Relaxed crystal structures

Ba2CdTeO6 (R-3), relaxed in r2SCAN:
{"group": "R-3", "cell": {"a": 5.926, "c": 14.474}, "sites": [["Ba", "6c", 0, 0, 0.25], ["Cd", "3a", 0, 0, 0], ["Te", "3b", 0, 0, 0.5], ["O", "18f", 0.0267, 0.493, 0.2437]]}
